Relaxed surfaces of HoLi3Cl6 (P321)

Miller indices refer to the conventional cell with roughly a = 11.1 Å, c = 6.0 Å. A slab's termination, or an adsorbate's site, needn't be the most stable one. Unless it was free, the lattice is the bulk crystal's, which may come from another functional.

A (10-10) slab (18 Cl, 3 Ho and 9 Li atoms), relaxed in r2SCAN+rVV10:
30
Lattice="5.9892 0 0 0 10.9851 0 0 0 23.9801" pbc="T T F"
Cl 3.979 1.807 7.492
Cl 4.295 9.055 7.731
Cl 4.232 5.675 7.828
Li 3.354 3.769 8.73
Li 5.717 7.196 8.749
Li 2.974 7.235 9.011
Ho 3.123 10.947 8.959
Cl 1.357 9.103 9.585
Cl 1.36 5.562 9.757
Cl 1.566 1.82 9.978
Cl 4.516 3.585 10.95
Cl 4.528 7.417 10.984
Cl 4.542 0.023 11.06
Li 0 1.843 11.99
Li 2.995 1.999 11.99
Ho 0 5.489 11.99
Li 0 9.153 11.99
Cl 1.448 0.023 12.92
Cl 1.473 3.585 13.03
Cl 1.461 7.417 12.996
Cl 4.423 1.82 14.002
Cl 4.629 5.562 14.223
Cl 4.633 9.103 14.395
Li 3.015 7.235 14.969
Ho 2.867 10.947 15.021
Li 2.636 3.769 15.25
Li 0.272 7.196 15.231
Cl 1.758 5.675 16.152
Cl 1.695 9.055 16.249
Cl 2.01 1.807 16.488

A (10-10) slab with CO added as an adsorbate (1 C, 18 Cl, 3 Ho, 9 Li and 1 O atoms), relaxed in r2SCAN+rVV10 with the first 17 atoms held:
32
Lattice="5.9892 0 0 0 10.9851 0 0 0 23.9801" pbc="T T F"
Cl 3.979 1.807 6.242
Cl 4.295 9.055 6.481
Cl 4.232 5.675 6.578
Li 3.354 3.769 7.48
Li 5.717 7.196 7.499
Ho 3.123 10.947 7.709
Li 2.974 7.235 7.761
Cl 1.357 9.103 8.335
Cl 1.36 5.562 8.507
Cl 1.566 1.82 8.728
Cl 4.516 3.585 9.7
Cl 4.528 7.417 9.734
Cl 4.542 0.023 9.81
Li 0 1.843 10.74
Li 2.995 1.999 10.74
Ho 0 5.489 10.74
Li 0 9.153 10.74
Cl 1.46 0.029 11.681
Cl 1.459 7.419 11.745
Cl 1.48 3.597 11.771
Cl 4.426 1.851 12.775
Cl 4.634 5.55 12.979
Cl 4.59 9.064 13.102
Li 3.011 7.231 13.669
Ho 2.9 10.975 13.821
Li 2.604 3.807 13.967
Li 0.27 7.223 13.959
Cl 1.762 5.717 14.912
Cl 1.644 9.103 15.019
Cl 1.858 1.866 15.171
C 4.543 0.076 15.882
O 5.159 0.144 16.815

A (10-10) slab with CO added as an adsorbate (1 C, 18 Cl, 3 Ho, 9 Li and 1 O atoms), relaxed in r2SCAN+rVV10 with the first 17 atoms held:
32
Lattice="5.9892 0 0 0 10.9851 0 0 0 23.9801" pbc="T T F"
Cl 3.979 1.807 6.242
Cl 4.295 9.055 6.481
Cl 4.232 5.675 6.578
Li 3.354 3.769 7.48
Li 5.717 7.196 7.499
Ho 3.123 10.947 7.709
Li 2.974 7.235 7.761
Cl 1.357 9.103 8.335
Cl 1.36 5.562 8.507
Cl 1.566 1.82 8.728
Cl 4.516 3.585 9.7
Cl 4.528 7.417 9.734
Cl 4.542 0.023 9.81
Li 0 1.843 10.74
Li 2.995 1.999 10.74
Ho 0 5.489 10.74
Li 0 9.153 10.74
Cl 1.481 0.032 11.697
Cl 1.458 7.425 11.739
Cl 1.486 3.602 11.763
Cl 4.435 1.861 12.766
Cl 4.625 5.555 12.973
Cl 4.594 9.076 13.09
Li 3.01 7.251 13.673
Ho 2.912 0.012 13.826
Li 0.26 7.246 13.948
Li 2.588 3.833 13.952
Cl 1.749 5.734 14.906
Cl 1.658 9.115 15.013
Cl 1.807 1.884 15.12
O 4.576 0.091 15.731
C 5.318 0.136 16.588

A (10-10) slab with CO added as an adsorbate (1 C, 18 Cl, 3 Ho, 9 Li and 1 O atoms), relaxed in r2SCAN+rVV10 with the first 17 atoms held:
32
Lattice="5.9892 0 0 0 10.9851 0 0 0 23.9801" pbc="T T F"
Cl 3.979 1.807 6.242
Cl 4.295 9.055 6.481
Cl 4.232 5.675 6.578
Li 3.354 3.769 7.48
Li 5.717 7.196 7.499
Ho 3.123 10.947 7.709
Li 2.974 7.235 7.761
Cl 1.357 9.103 8.335
Cl 1.36 5.562 8.507
Cl 1.566 1.82 8.728
Cl 4.516 3.585 9.7
Cl 4.528 7.417 9.734
Cl 4.542 0.023 9.81
Li 0 1.843 10.74
Li 2.995 1.999 10.74
Ho 0 5.489 10.74
Li 0 9.153 10.74
Cl 1.442 0.021 11.672
Cl 1.473 3.583 11.781
Cl 1.44 7.408 11.777
Cl 4.424 1.814 12.754
Cl 4.616 5.52 12.958
Cl 4.625 9.108 13.122
Li 3.008 7.231 13.683
Ho 2.866 10.935 13.767
Li 2.699 3.743 13.965
Li 0.186 7.14 14.156
Cl 1.829 5.646 14.942
Cl 1.726 9.043 15.037
Cl 2.042 1.805 15.252
C 5.023 6.958 16.128
O 4.759 6.746 17.199
